Relaxed structures from a DFT study of interstitial B at the coincidence interface of Al3Sc(111) with N-terminated WC-type TaN(0001)

They can include metastable forms and reference structures, such as a clean host or a free molecule. Learned potentials proposed many of the starting structures, and made any amorphous part.

A periodic cell (Al54BN48Sc18Ta36), relaxed in r2SCAN with the first 36 atoms held:
157
Lattice="8.6688 5.0049 0 -8.6688 5.0049 0 -2.8896 1.6683 22.9648" pbc="T T T"
Ta -2.89 1.668 19.296
Ta -7.229 4.173 19.303
Ta -4.33 4.173 19.303
Ta -1.45 4.173 19.303
Ta 1.45 4.173 19.303
Ta -8.669 6.667 19.303
Ta -5.779 6.673 19.296
Ta -2.89 6.667 19.303
Ta 0 6.673 19.296
Ta 2.89 6.667 19.303
Ta -4.339 9.178 19.303
Ta -1.44 9.178 19.303
N -5.779 3.336 20.667
N -2.89 3.285 20.737
N 0 3.336 20.667
N -10.158 5.864 20.737
N -7.18 5.864 20.737
N -4.378 5.864 20.737
N -1.401 5.864 20.737
N 1.401 5.864 20.737
N 4.379 5.864 20.737
N -5.779 8.29 20.737
N -2.89 8.341 20.667
N 0 8.29 20.737
Al -4.363 2.518 21.874
Al -1.417 2.518 21.874
Al -5.779 4.972 21.874
Al 0 4.972 21.874
Al -7.252 7.523 21.874
Al -4.307 7.523 21.874
Al -1.473 7.523 21.874
Al 1.473 7.523 21.874
Al -2.89 9.977 21.874
Sc -8.669 5.004 22.115
Sc -2.89 5.004 22.115
Sc 2.89 5.004 22.115
Sc -5.78 6.612 1.308
Sc 0.001 6.614 1.311
Sc 5.781 6.611 1.308
Al 0 1.585 1.408
Al -4.291 4.125 1.413
Al -1.467 4.131 1.429
Al 1.467 4.129 1.43
Al 4.292 4.126 1.413
Al -2.888 6.594 1.42
Al 2.891 6.593 1.421
Al -1.415 9.128 1.41
Al 1.415 9.129 1.41
Al -1.436 2.424 3.739
Al 1.436 2.424 3.739
Al -5.763 4.895 3.704
Al 5.763 4.895 3.704
Sc 0.001 9.905 3.714
Sc -2.889 4.924 3.768
Al 0.001 4.912 3.776
Sc 2.89 4.923 3.768
Al -4.361 7.408 3.757
Al -1.427 7.402 3.756
Al 1.431 7.403 3.754
Al 4.363 7.407 3.757
Al -7.085 5.749 5.931
Al 7.084 5.75 5.931
Al -2.874 3.253 6.133
Al 2.876 3.252 6.133
Al -4.332 5.737 6.122
Al -1.419 5.738 6.12
Al 1.421 5.737 6.121
Al 4.333 5.735 6.122
Sc -2.909 8.223 6.143
Sc 2.914 8.223 6.143
Al 0.001 8.261 6.122
Sc 0.001 3.178 6.269
Al -8.669 5.858 7.924
Al -4.305 4.067 8.531
Al 4.308 4.066 8.532
Sc -5.913 6.553 8.466
Al -2.954 6.585 8.496
Sc 0.001 6.573 8.5
Al 2.955 6.584 8.496
Sc 5.913 6.554 8.465
Al -1.391 4.101 8.626
Al 1.395 4.101 8.623
Al -1.584 8.928 8.575
Al 1.585 8.929 8.572
B 0.004 2.364 9.295
Sc -8.667 5.095 10.62
Sc -2.896 5.021 10.805
Sc 2.899 5.022 10.807
Al -4.269 2.49 10.901
Al -5.794 5.053 10.935
Al -0.001 5.069 10.95
Al 5.798 5.054 10.935
Al -4.397 7.492 10.9
Al -1.386 7.509 10.945
Al 1.386 7.509 10.945
Al -1.445 2.513 10.96
Al 1.449 2.511 10.962
N -5.778 3.349 12.012
N -2.89 8.354 12.013
N -2.884 3.314 12.109
N 0.001 3.388 12.086
N -10.128 5.879 12.104
N -7.208 5.878 12.104
N -4.374 5.877 12.106
N -1.416 5.881 12.126
N 1.417 5.881 12.125
N 4.376 5.877 12.106
N -5.784 8.319 12.109
N 0 8.346 12.094
Ta -2.886 1.684 13.522
Ta -7.231 4.193 13.494
Ta -4.334 4.188 13.5
Ta -1.449 4.196 13.517
Ta 1.449 4.196 13.517
Ta -8.668 6.688 13.507
Ta -5.783 6.689 13.523
Ta -2.892 6.69 13.504
Ta 0 6.697 13.529
Ta 2.893 6.69 13.504
Ta -4.334 9.192 13.5
Ta -1.437 9.198 13.494
N -5.781 3.351 14.951
N -2.891 3.355 14.964
N 0 3.352 14.96
N -10.109 5.85 14.96
N -7.229 5.85 14.96
N -4.331 5.849 14.96
N 4.331 5.849 14.96
N -1.45 5.854 14.967
N 1.451 5.854 14.967
N -5.778 8.36 14.964
N -2.888 8.356 14.951
N 0 8.363 14.958
Ta -2.89 1.677 16.408
Ta -7.224 4.18 16.402
Ta -4.335 4.18 16.403
Ta -1.445 4.181 16.407
Ta 1.445 4.18 16.407
Ta -8.669 6.682 16.405
Ta -5.779 6.682 16.408
Ta -2.89 6.684 16.404
Ta 0 6.684 16.41
Ta 2.89 6.684 16.404
Ta -4.333 9.185 16.403
Ta -1.445 9.185 16.402
N -5.779 3.342 17.846
N 0 3.341 17.848
N -2.889 8.347 17.846
N -2.89 3.344 17.852
N -10.111 5.841 17.851
N -7.226 5.842 17.852
N -4.332 5.842 17.851
N -1.448 5.843 17.852
N 1.448 5.843 17.852
N 4.332 5.842 17.851
N -5.778 8.349 17.852
N 0 8.35 17.851

A periodic cell (Al54BN48Sc18Ta36), relaxed in r2SCAN with the first 36 atoms held:
157
Lattice="8.6688 5.0049 0 -8.6688 5.0049 0 -2.8896 1.6683 22.9648" pbc="T T T"
Ta -2.89 1.668 19.296
Ta -7.229 4.173 19.303
Ta -4.33 4.173 19.303
Ta -1.45 4.173 19.303
Ta 1.45 4.173 19.303
Ta -8.669 6.667 19.303
Ta -5.779 6.673 19.296
Ta -2.89 6.667 19.303
Ta 0 6.673 19.296
Ta 2.89 6.667 19.303
Ta -4.339 9.178 19.303
Ta -1.44 9.178 19.303
N -5.779 3.336 20.667
N -2.89 3.285 20.737
N 0 3.336 20.667
N -10.158 5.864 20.737
N -7.18 5.864 20.737
N -4.378 5.864 20.737
N -1.401 5.864 20.737
N 1.401 5.864 20.737
N 4.379 5.864 20.737
N -5.779 8.29 20.737
N -2.89 8.341 20.667
N 0 8.29 20.737
Al -4.363 2.518 21.874
Al -1.417 2.518 21.874
Al -5.779 4.972 21.874
Al 0 4.972 21.874
Al -7.252 7.523 21.874
Al -4.307 7.523 21.874
Al -1.473 7.523 21.874
Al 1.473 7.523 21.874
Al -2.89 9.977 21.874
Sc -8.669 5.004 22.115
Sc -2.89 5.004 22.115
Sc 2.89 5.004 22.115
Sc -5.78 6.642 1.3
Sc 0.002 6.64 1.307
Sc 5.777 6.639 1.307
Al -0.002 1.6 1.406
Al -4.312 4.151 1.422
Al -1.468 4.15 1.42
Al 1.467 4.151 1.418
Al 4.311 4.153 1.415
Al -2.886 6.605 1.406
Al 2.89 6.613 1.408
Al -1.424 9.153 1.421
Al 1.422 9.157 1.421
Al -1.458 2.447 3.737
Al 1.446 2.45 3.725
Al -5.779 4.965 3.731
Sc -2.875 4.955 3.742
Al 0.007 4.97 3.746
Sc 2.889 4.962 3.734
Al 5.773 4.97 3.747
Al -4.335 7.456 3.724
Al -1.431 7.452 3.738
Al 1.439 7.46 3.742
Al 4.341 7.46 3.743
Sc -0.015 9.959 3.741
Al 2.889 3.25 6.033
Al -7.254 5.766 6.041
Al -4.303 5.765 6.041
Al -2.886 3.262 6.096
Sc -0.005 3.27 6.135
Al -1.421 5.778 6.103
Al 1.464 5.779 6.104
Al 4.315 5.777 6.104
Al 7.201 5.776 6.103
Sc -2.884 8.274 6.135
Al -0.003 8.268 6.095
Sc 2.89 8.306 6.157
Sc -5.777 6.438 8.313
Al 1.427 4.112 8.448
Al 4.351 4.111 8.448
Al -0.016 1.615 8.496
Al -4.305 4.077 8.498
Al -1.418 4.105 8.528
Al -2.871 6.62 8.497
Sc 0.017 6.609 8.483
Sc 5.765 6.608 8.482
Al 2.89 6.654 8.489
Al -1.47 9.11 8.528
Al 1.418 9.084 8.499
B 2.888 3.191 9.6
Sc -8.659 5 10.743
Sc -2.9 5.001 10.744
Sc 2.89 5.065 10.82
Al -4.261 2.472 10.922
Al -1.455 2.49 10.895
Al -5.779 4.965 10.93
Al -0.037 5.085 10.936
Al 5.818 5.084 10.936
Al -1.433 7.495 10.896
Al 1.372 7.477 10.921
Al 1.458 2.498 10.964
Al -4.349 7.503 10.964
N 0.01 3.36 12.009
N 2.89 8.329 12.017
N -2.898 8.365 12.009
N -2.883 3.306 12.107
N -10.129 5.87 12.109
N -7.172 5.874 12.079
N -4.385 5.874 12.08
N -1.428 5.87 12.108
N 1.401 5.872 12.13
N 4.379 5.872 12.13
N -0.006 8.311 12.108
N -5.778 8.331 12.219
Ta -2.882 1.679 13.527
Ta -7.227 4.179 13.495
Ta -4.331 4.179 13.495
Ta -1.45 4.182 13.5
Ta 1.448 4.184 13.522
Ta -8.665 6.678 13.499
Ta -5.779 6.681 13.534
Ta -2.892 6.678 13.499
Ta -0.007 6.684 13.528
Ta 2.89 6.681 13.513
Ta -4.337 9.189 13.521
Ta -1.439 9.187 13.5
N -5.779 3.346 14.952
N -2.89 3.35 14.96
N -0.001 3.343 14.957
N -10.106 5.843 14.959
N -7.228 5.842 14.961
N -4.33 5.842 14.961
N -1.452 5.843 14.959
N 1.447 5.846 14.969
N 4.332 5.846 14.969
N -2.888 8.348 14.957
N -5.779 8.353 14.978
N 0 8.355 14.96
Ta -2.889 1.673 16.41
Ta -7.224 4.175 16.402
Ta -4.335 4.175 16.402
Ta -1.445 4.175 16.404
Ta 1.443 4.176 16.41
Ta -8.668 6.678 16.403
Ta -5.779 6.676 16.412
Ta -2.89 6.678 16.403
Ta -0.001 6.678 16.41
Ta 2.89 6.679 16.407
Ta -4.333 9.18 16.41
Ta -1.444 9.18 16.404
N -5.779 3.34 17.846
N -0.001 3.338 17.848
N -2.888 8.343 17.848
N -2.89 3.342 17.851
N -10.11 5.839 17.851
N -7.227 5.839 17.852
N -4.331 5.839 17.852
N -1.448 5.84 17.851
N 1.447 5.841 17.853
N 4.332 5.841 17.853
N -5.779 8.346 17.854
N 0 8.347 17.851

A periodic cell (Al54BN48Sc18Ta36), relaxed in r2SCAN with the first 36 atoms held:
157
Lattice="8.6688 5.0049 0 -8.6688 5.0049 0 -2.8896 1.6683 22.9648" pbc="T T T"
Ta -2.89 1.668 19.296
Ta -7.229 4.173 19.303
Ta -4.33 4.173 19.303
Ta -1.45 4.173 19.303
Ta 1.45 4.173 19.303
Ta -8.669 6.667 19.303
Ta -5.779 6.673 19.296
Ta -2.89 6.667 19.303
Ta 0 6.673 19.296
Ta 2.89 6.667 19.303
Ta -4.339 9.178 19.303
Ta -1.44 9.178 19.303
N -5.779 3.336 20.667
N -2.89 3.285 20.737
N 0 3.336 20.667
N -10.158 5.864 20.737
N -7.18 5.864 20.737
N -4.378 5.864 20.737
N -1.401 5.864 20.737
N 1.401 5.864 20.737
N 4.379 5.864 20.737
N -5.779 8.29 20.737
N -2.89 8.341 20.667
N 0 8.29 20.737
Al -4.363 2.518 21.874
Al -1.417 2.518 21.874
Al -5.779 4.972 21.874
Al 0 4.972 21.874
Al -7.252 7.523 21.874
Al -4.307 7.523 21.874
Al -1.473 7.523 21.874
Al 1.473 7.523 21.874
Al -2.89 9.977 21.874
Sc -8.669 5.004 22.115
Sc -2.89 5.004 22.115
Sc 2.89 5.004 22.115
Sc -5.784 6.606 1.313
Sc 0 6.609 1.306
Sc 5.784 6.606 1.314
Al 0 1.587 1.409
Al -4.304 4.117 1.423
Al -1.462 4.119 1.436
Al 1.462 4.117 1.437
Al 4.305 4.118 1.422
Al -2.89 6.574 1.403
Al 2.893 6.573 1.403
Al -1.42 9.126 1.41
Al 1.418 9.127 1.407
Al -5.783 4.924 3.74
Al 5.783 4.923 3.739
Al -4.353 7.416 3.74
Al -1.44 7.405 3.724
Al 1.444 7.405 3.723
Al 4.357 7.415 3.74
Sc 0.001 9.902 3.712
Al -1.43 2.414 3.769
Al 1.431 2.414 3.769
Sc -2.904 4.923 3.759
Al 0.001 4.909 3.767
Sc 2.905 4.923 3.757
Al -2.88 3.235 6.092
Al 2.883 3.236 6.092
Al -7.269 5.673 6.09
Al 7.271 5.674 6.091
Al -4.363 5.754 6.129
Al -1.432 5.765 6.074
Al 1.436 5.765 6.075
Al 4.366 5.752 6.128
Sc -2.909 8.235 6.119
Al 0.003 8.213 6.065
Sc 2.914 8.235 6.118
Sc 0.001 3.199 6.28
B -8.666 5.745 7.882
Al -1.632 4.301 8.413
Al 1.637 4.301 8.41
Al -1.407 9.062 8.412
Al 1.411 9.062 8.41
Sc -2.724 1.621 8.475
Al -4.377 4.138 8.529
Al 4.38 4.138 8.528
Sc -5.942 6.624 8.475
Sc 0.001 6.603 8.474
Al -2.958 6.684 8.506
Al 2.96 6.684 8.505
Al 0.002 2.443 8.995
Sc -8.667 5.126 10.589
Sc -2.902 5.04 10.783
Sc 2.905 5.04 10.784
Al -4.295 2.505 10.9
Al -5.792 5.056 10.918
Al -0.001 5.081 10.929
Al 5.795 5.057 10.917
Al -4.371 7.508 10.899
Al -1.382 7.526 10.915
Al 1.383 7.524 10.915
Al -1.507 2.485 11.045
Al 1.508 2.483 11.047
N -5.783 3.356 12.006
N -2.885 8.361 12.006
N -2.896 3.325 12.11
N 0.001 3.383 12.079
N -10.133 5.863 12.127
N -7.204 5.863 12.127
N -4.372 5.879 12.104
N -1.415 5.878 12.113
N 1.416 5.878 12.112
N 4.373 5.879 12.103
N -5.772 8.329 12.109
N 0.001 8.353 12.076
Ta -2.892 1.682 13.53
Ta -7.231 4.19 13.493
Ta -4.335 4.19 13.5
Ta -1.447 4.198 13.517
Ta 1.447 4.198 13.517
Ta -8.669 6.684 13.517
Ta -5.776 6.687 13.53
Ta -2.889 6.69 13.498
Ta 0 6.697 13.517
Ta 2.889 6.69 13.498
Ta -4.334 9.195 13.5
Ta -1.438 9.195 13.494
N -5.781 3.351 14.95
N -2.891 3.356 14.964
N 0 3.352 14.962
N -10.111 5.848 14.963
N -7.227 5.848 14.963
N -4.329 5.849 14.96
N 4.329 5.849 14.96
N -1.449 5.854 14.963
N 1.449 5.854 14.963
N -5.777 8.361 14.964
N -2.888 8.356 14.95
N 0 8.361 14.955
Ta -2.891 1.677 16.409
Ta -7.224 4.179 16.401
Ta -4.336 4.179 16.403
Ta -1.445 4.181 16.407
Ta 1.445 4.181 16.407
Ta -8.669 6.682 16.407
Ta -5.779 6.682 16.409
Ta -2.89 6.683 16.403
Ta 0 6.684 16.407
Ta 2.89 6.684 16.403
Ta -4.333 9.184 16.403
Ta -1.445 9.184 16.401
N -5.779 3.341 17.846
N 0 3.342 17.848
N -2.889 8.346 17.846
N -2.89 3.344 17.852
N -10.111 5.841 17.852
N -7.226 5.841 17.852
N -4.331 5.842 17.851
N -1.448 5.843 17.851
N 1.448 5.843 17.852
N 4.332 5.842 17.851
N -5.778 8.349 17.852
N 0 8.349 17.851

A slab (Al54BN48Sc18Ta36), relaxed in r2SCAN with the first 36 atoms held:
157
Lattice="8.6688 5.0049 0 -8.6688 5.0049 0 0 0 34.59" pbc="T T F"
Ta 0 1.662 13.432
Ta -7.229 4.173 13.432
Ta -4.33 4.173 13.432
Ta -1.45 4.173 13.432
Ta 1.45 4.173 13.432
Ta 4.33 4.173 13.432
Ta 7.229 4.173 13.432
Ta -5.779 6.672 13.426
Ta -2.89 6.667 13.432
Ta 0 6.672 13.426
Ta 2.89 6.667 13.432
Ta 5.779 6.672 13.426
N -5.779 3.336 14.796
N 0 3.336 14.796
N 5.779 3.336 14.796
N -1.489 0.859 14.867
N 1.489 0.859 14.867
N -2.89 3.285 14.867
N 2.89 3.285 14.867
N -4.378 5.864 14.867
N -1.401 5.864 14.867
N 1.401 5.864 14.867
N 4.379 5.864 14.867
N 0 8.29 14.867
Al -4.363 2.518 16.003
Al -1.417 2.518 16.003
Al 1.417 2.518 16.003
Al 4.362 2.518 16.003
Al -5.779 4.972 16.003
Al 0 4.972 16.003
Al 5.779 4.972 16.003
Al -1.473 7.523 16.003
Al 1.473 7.523 16.003
Sc 0 -0.001 16.244
Sc -2.89 5.004 16.244
Sc 2.89 5.004 16.244
B 4.334 2.502 5.996
N 3.091 3.219 6.346
N 5.577 3.22 6.346
N -4.334 6.071 6.347
N 1.448 0.837 6.515
N 0.067 3.312 6.481
N -5.769 3.409 6.481
N -2.901 3.408 6.481
N -1.449 5.841 6.515
N 1.499 5.793 6.482
N 4.334 5.835 6.516
N 7.167 5.794 6.481
N -0.069 8.317 6.482
Ta -0.047 1.64 7.539
Ta -2.89 1.722 7.541
Ta -1.397 4.143 7.538
Ta 0.047 6.646 7.54
Ta 2.89 6.727 7.54
Ta 1.398 9.147 7.54
Ta 1.511 4.132 7.553
Ta 7.158 4.133 7.552
Ta -4.334 4.244 7.553
Ta -2.803 6.623 7.65
Ta 4.334 4.27 7.65
Ta -5.865 6.622 7.65
N -5.775 3.335 9.124
N -2.893 3.335 9.124
N 0.002 3.339 9.123
N 2.885 3.338 9.117
N -4.334 5.831 9.117
N 1.443 5.835 9.124
N 7.227 5.834 9.124
N -2.884 8.343 9.117
N 0 8.343 9.124
N -7.239 5.829 9.151
N -1.429 5.829 9.15
N 4.335 5.855 9.151
Ta -2.888 1.669 10.533
Ta -0.002 1.668 10.532
Ta 2.889 1.667 10.543
Ta -4.334 4.167 10.527
Ta -1.444 4.168 10.532
Ta 1.442 4.171 10.527
Ta 4.335 4.171 10.542
Ta 7.227 4.171 10.527
Ta -2.889 6.672 10.542
Ta 0.002 6.673 10.533
Ta 2.888 6.674 10.532
Ta 1.444 9.173 10.532
N 1.44 0.831 11.995
N -5.778 3.337 11.987
N -2.891 3.339 11.992
N 0.002 3.337 11.987
N 2.889 3.339 11.995
N -4.332 5.836 11.995
N -1.445 5.835 11.995
N 1.447 5.835 11.993
N 4.332 5.839 11.995
N 7.227 5.835 11.992
N -2.889 8.341 11.989
N -0.001 8.344 11.992
Sc 0 3.335 18.416
Sc -2.889 8.34 18.416
Sc 2.89 8.34 18.415
Al -1.468 0.848 18.531
Al 1.469 0.849 18.529
Al -2.89 3.303 18.525
Al 2.889 3.303 18.525
Al -4.358 5.853 18.531
Al -1.42 5.854 18.529
Al 1.421 5.853 18.531
Al 4.359 5.854 18.529
Al -0.001 8.308 18.525
Sc -2.891 1.669 20.868
Al -0.001 1.678 20.866
Sc 2.888 1.669 20.868
Al -7.22 4.168 20.863
Al -4.342 4.167 20.864
Al -1.441 4.168 20.863
Al 1.437 4.167 20.864
Al 4.338 4.168 20.863
Al 7.216 4.167 20.864
Al -2.89 6.683 20.866
Sc -0.001 6.674 20.868
Al 2.889 6.683 20.866
Sc -0.003 0.004 23.239
Al -4.341 2.507 23.233
Al -1.442 2.508 23.233
Al 1.439 2.507 23.233
Al 4.337 2.508 23.233
Al -5.782 5.004 23.237
Sc -2.893 5.009 23.239
Al -0.002 5.004 23.237
Sc 2.887 5.009 23.239
Al 5.777 5.004 23.237
Al -1.451 7.512 23.233
Al 1.447 7.513 23.233
Al -1.424 0.825 25.641
Al 1.414 0.825 25.64
Sc -5.784 3.342 25.571
Sc -0.005 3.342 25.571
Sc 5.774 3.342 25.571
Al -2.894 3.373 25.636
Al 2.885 3.374 25.636
Al -4.313 5.83 25.641
Al -1.475 5.83 25.641
Al 1.466 5.83 25.641
Al 4.304 5.83 25.641
Al -0.005 8.379 25.636
Sc -2.896 1.68 27.923
Sc 2.883 1.68 27.923
Sc -0.006 6.685 27.923
Al -0.006 1.651 28.089
Al -7.256 4.197 28.084
Al -4.316 4.196 28.09
Al -1.476 4.197 28.084
Al 1.463 4.196 28.091
Al 4.303 4.197 28.084
Al 7.243 4.196 28.091
Al -2.895 6.655 28.089
Al 2.884 6.656 28.089

A slab (Al54BN48Sc18Ta36), relaxed in r2SCAN with the first 36 atoms held:
157
Lattice="8.6688 5.0049 0 -8.6688 5.0049 0 0 0 34.59" pbc="T T F"
Ta 0 1.662 13.432
Ta -7.229 4.173 13.432
Ta -4.33 4.173 13.432
Ta -1.45 4.173 13.432
Ta 1.45 4.173 13.432
Ta 4.33 4.173 13.432
Ta 7.229 4.173 13.432
Ta -5.779 6.672 13.426
Ta -2.89 6.667 13.432
Ta 0 6.672 13.426
Ta 2.89 6.667 13.432
Ta 5.779 6.672 13.426
N -5.779 3.336 14.796
N 0 3.336 14.796
N 5.779 3.336 14.796
N -1.489 0.859 14.867
N 1.489 0.859 14.867
N -2.89 3.285 14.867
N 2.89 3.285 14.867
N -4.378 5.864 14.867
N -1.401 5.864 14.867
N 1.401 5.864 14.867
N 4.379 5.864 14.867
N 0 8.29 14.867
Al -4.363 2.518 16.003
Al -1.417 2.518 16.003
Al 1.417 2.518 16.003
Al 4.362 2.518 16.003
Al -5.779 4.972 16.003
Al 0 4.972 16.003
Al 5.779 4.972 16.003
Al -1.473 7.523 16.003
Al 1.473 7.523 16.003
Sc 0 -0.001 16.244
Sc -2.89 5.004 16.244
Sc 2.89 5.004 16.244
N -1.449 0.842 6.5
N 1.442 0.842 6.5
N -5.783 3.344 6.499
N -2.893 3.344 6.5
N -0.003 3.344 6.499
N 2.886 3.344 6.5
N 5.776 3.344 6.499
N -4.338 5.847 6.5
N -1.448 5.847 6.5
N 1.441 5.847 6.5
N 4.331 5.847 6.5
N -0.004 8.349 6.5
Ta -2.889 1.667 7.559
Ta 0.001 1.667 7.558
Ta -4.333 4.169 7.557
Ta -1.444 4.169 7.557
Ta 1.446 4.169 7.557
Ta 4.335 4.169 7.557
Ta -5.778 6.672 7.559
Ta -2.889 6.672 7.558
Ta 0.001 6.672 7.559
Ta 2.891 6.672 7.558
Ta -1.444 9.174 7.557
Ta 1.446 9.174 7.557
N -2.889 3.334 9.134
N 0.001 3.334 9.134
N 2.891 3.334 9.135
N -7.223 5.837 9.135
N -4.333 5.837 9.135
N -1.444 5.837 9.135
N 1.446 5.837 9.135
N 4.335 5.837 9.134
N 7.225 5.837 9.135
N -2.888 8.339 9.134
N 0.001 8.339 9.135
N 2.891 8.339 9.134
Ta -2.89 1.667 10.535
Ta 0 1.668 10.534
Ta 2.89 1.667 10.535
Ta -7.224 4.17 10.534
Ta -4.334 4.17 10.534
Ta -1.445 4.17 10.534
Ta 1.445 4.17 10.534
Ta 4.335 4.17 10.534
Ta 7.224 4.17 10.534
Ta -2.889 6.673 10.534
Ta 0 6.672 10.535
Ta 2.89 6.673 10.534
N -1.442 0.832 11.995
N -5.779 3.336 11.99
N -2.889 3.338 11.995
N 0 3.336 11.99
N 2.89 3.338 11.995
N 5.779 3.336 11.99
N -7.226 5.837 11.995
N -4.332 5.837 11.995
N -1.447 5.837 11.995
N 1.448 5.837 11.995
N 4.332 5.837 11.995
N 0 8.343 11.995
Sc -5.778 3.336 18.412
Sc 0 3.336 18.422
Sc 5.779 3.336 18.411
Al -1.47 0.851 18.529
Al 1.47 0.851 18.527
Al -2.889 3.305 18.526
Al 2.887 3.305 18.526
Al -4.358 5.854 18.529
Al -1.418 5.854 18.528
Al 1.42 5.854 18.529
Al 4.358 5.856 18.528
Al 0 8.31 18.525
Sc -2.89 1.671 20.869
Al -0.001 1.685 20.874
Sc 2.887 1.671 20.869
Al -7.222 4.171 20.856
Al -4.338 4.17 20.856
Al -1.435 4.165 20.872
Al 1.431 4.164 20.873
Al 4.335 4.17 20.856
Al 7.218 4.171 20.856
Al -2.89 6.679 20.857
Sc 0 6.674 20.87
Al 2.889 6.679 20.857
Al -4.334 2.511 23.224
Al 4.332 2.511 23.224
Al -5.786 5.009 23.226
Sc -2.899 5.015 23.236
Sc 2.894 5.015 23.236
Al 5.78 5.01 23.227
Al -1.448 7.508 23.224
Al 1.445 7.508 23.224
Sc -0.003 10.006 23.237
Al -1.427 2.519 23.253
Al 1.424 2.517 23.252
Al -0.002 4.988 23.255
Sc -5.783 3.345 25.523
Sc 5.777 3.344 25.523
Al -2.912 3.372 25.621
Al 2.907 3.372 25.622
Al -7.242 5.817 25.622
Al 7.236 5.817 25.623
Al -1.481 5.85 25.625
Al 1.475 5.85 25.624
Sc -0.002 3.342 25.723
Al -4.333 5.844 25.651
Al 4.327 5.843 25.652
Al -0.003 8.357 25.653
Al -0.004 1.297 28.038
Sc -2.798 1.737 27.953
Sc 2.789 1.737 27.952
Al -1.778 4.371 28.039
Al 1.772 4.375 28.042
Sc -0.005 6.575 27.956
Al -4.42 4.215 28.095
Al 4.413 4.217 28.088
Al -2.966 6.739 28.099
Al 2.96 6.741 28.1
Al -1.461 9.095 28.1
Al 1.453 9.098 28.093
B -0.002 3.347 28.391

A slab (Al54BN48Sc18Ta36), relaxed in r2SCAN with the first 36 atoms held:
157
Lattice="8.6688 5.0049 0 -8.6688 5.0049 0 0 0 34.59" pbc="T T F"
Ta 0 1.662 13.432
Ta -7.229 4.173 13.432
Ta -4.33 4.173 13.432
Ta -1.45 4.173 13.432
Ta 1.45 4.173 13.432
Ta 4.33 4.173 13.432
Ta 7.229 4.173 13.432
Ta -5.779 6.672 13.426
Ta -2.89 6.667 13.432
Ta 0 6.672 13.426
Ta 2.89 6.667 13.432
Ta 5.779 6.672 13.426
N -5.779 3.336 14.796
N 0 3.336 14.796
N 5.779 3.336 14.796
N -1.489 0.859 14.867
N 1.489 0.859 14.867
N -2.89 3.285 14.867
N 2.89 3.285 14.867
N -4.378 5.864 14.867
N -1.401 5.864 14.867
N 1.401 5.864 14.867
N 4.379 5.864 14.867
N 0 8.29 14.867
Al -4.363 2.518 16.003
Al -1.417 2.518 16.003
Al 1.417 2.518 16.003
Al 4.362 2.518 16.003
Al -5.779 4.972 16.003
Al 0 4.972 16.003
Al 5.779 4.972 16.003
Al -1.473 7.523 16.003
Al 1.473 7.523 16.003
Sc 0 -0.001 16.244
Sc -2.89 5.004 16.244
Sc 2.89 5.004 16.244
N -1.448 0.842 6.5
N 1.441 0.842 6.5
N -5.783 3.344 6.5
N -2.893 3.344 6.5
N -0.003 3.344 6.5
N 2.886 3.344 6.5
N 5.776 3.344 6.5
N -4.338 5.847 6.5
N -1.448 5.847 6.5
N 1.441 5.847 6.5
N 4.331 5.847 6.5
N -0.003 8.349 6.5
Ta -2.889 1.667 7.559
Ta 0.001 1.667 7.558
Ta -4.333 4.169 7.558
Ta -1.444 4.169 7.558
Ta 1.446 4.169 7.558
Ta 4.335 4.169 7.558
Ta -5.778 6.672 7.559
Ta -2.889 6.672 7.558
Ta 0.001 6.672 7.559
Ta 2.891 6.672 7.558
Ta -1.444 9.174 7.558
Ta 1.446 9.174 7.558
N -2.889 3.334 9.135
N 0.001 3.334 9.135
N 2.891 3.335 9.135
N -7.223 5.837 9.135
N -4.333 5.837 9.135
N -1.444 5.837 9.135
N 1.446 5.837 9.135
N 4.335 5.837 9.135
N 7.225 5.837 9.135
N -2.888 8.339 9.135
N 0.001 8.339 9.135
N 2.891 8.339 9.135
Ta -2.89 1.667 10.535
Ta 0 1.668 10.535
Ta 2.89 1.667 10.535
Ta -7.224 4.17 10.534
Ta -4.334 4.17 10.534
Ta -1.445 4.17 10.534
Ta 1.445 4.17 10.535
Ta 4.335 4.17 10.534
Ta 7.224 4.17 10.534
Ta -2.889 6.673 10.534
Ta 0 6.672 10.535
Ta 2.89 6.673 10.534
N -1.442 0.832 11.996
N -5.779 3.336 11.991
N -2.889 3.338 11.996
N 0 3.336 11.991
N 2.89 3.338 11.996
N -7.226 5.837 11.996
N -4.332 5.837 11.995
N -1.447 5.837 11.996
N 1.448 5.837 11.996
N 4.332 5.837 11.996
N -2.889 8.341 11.991
N 0 8.343 11.996
Sc -5.779 3.34 18.415
Sc 0 3.34 18.416
Sc 5.779 3.34 18.422
Al -1.475 0.854 18.514
Al -2.89 3.315 18.523
Al 2.89 3.318 18.538
Al -7.184 5.86 18.518
Al -4.356 5.862 18.535
Al -1.423 5.863 18.532
Al 1.403 5.86 18.518
Al 4.365 5.86 18.512
Al -0.002 8.324 18.538
Al 0.015 1.655 20.824
Al 2.873 6.661 20.822
Sc 5.778 6.666 20.834
Sc 2.887 1.682 20.882
Al -7.199 4.166 20.879
Al -4.327 4.188 20.859
Al -1.455 4.188 20.859
Al 1.415 4.165 20.881
Al 4.343 4.162 20.873
Al -2.892 6.67 20.901
Sc 0 6.686 20.882
Al -1.457 9.167 20.874
Al -1.31 2.532 23.073
Al 4.195 7.536 23.072
Sc -8.65 5.005 23.237
Sc 2.864 5.005 23.236
Al 1.44 2.526 23.267
Al 4.352 2.522 23.266
Al -5.772 5.05 23.279
Al -0.014 5.048 23.277
Al 5.776 5.056 23.253
Al -1.467 7.526 23.264
Al 1.445 7.532 23.27
Sc -2.894 4.98 23.362
Al -2.892 2.687 25.083
Sc -5.62 3.395 25.617
Sc -0.166 3.396 25.616
Sc 5.776 3.43 25.591
Al -1.274 0.747 25.704
Al 1.462 0.881 25.69
Al 2.823 3.405 25.673
Al 4.155 5.754 25.702
Al 1.421 5.889 25.689
Al 0.06 8.411 25.671
Al -4.282 5.953 25.78
Al -1.506 5.951 25.78
B -2.893 4.26 26.41
Sc -2.895 1.936 27.728
Sc 2.853 1.844 28.036
Sc 0.025 6.851 28.035
Al -0.021 1.797 28.148
Al -7.224 4.33 28.121
Al 1.434 4.329 28.123
Al 4.298 4.354 28.12
Al 7.247 4.354 28.123
Al 2.903 6.799 28.144
Al -4.3 4.415 28.211
Al -1.489 4.417 28.21
Al -2.893 6.862 28.159
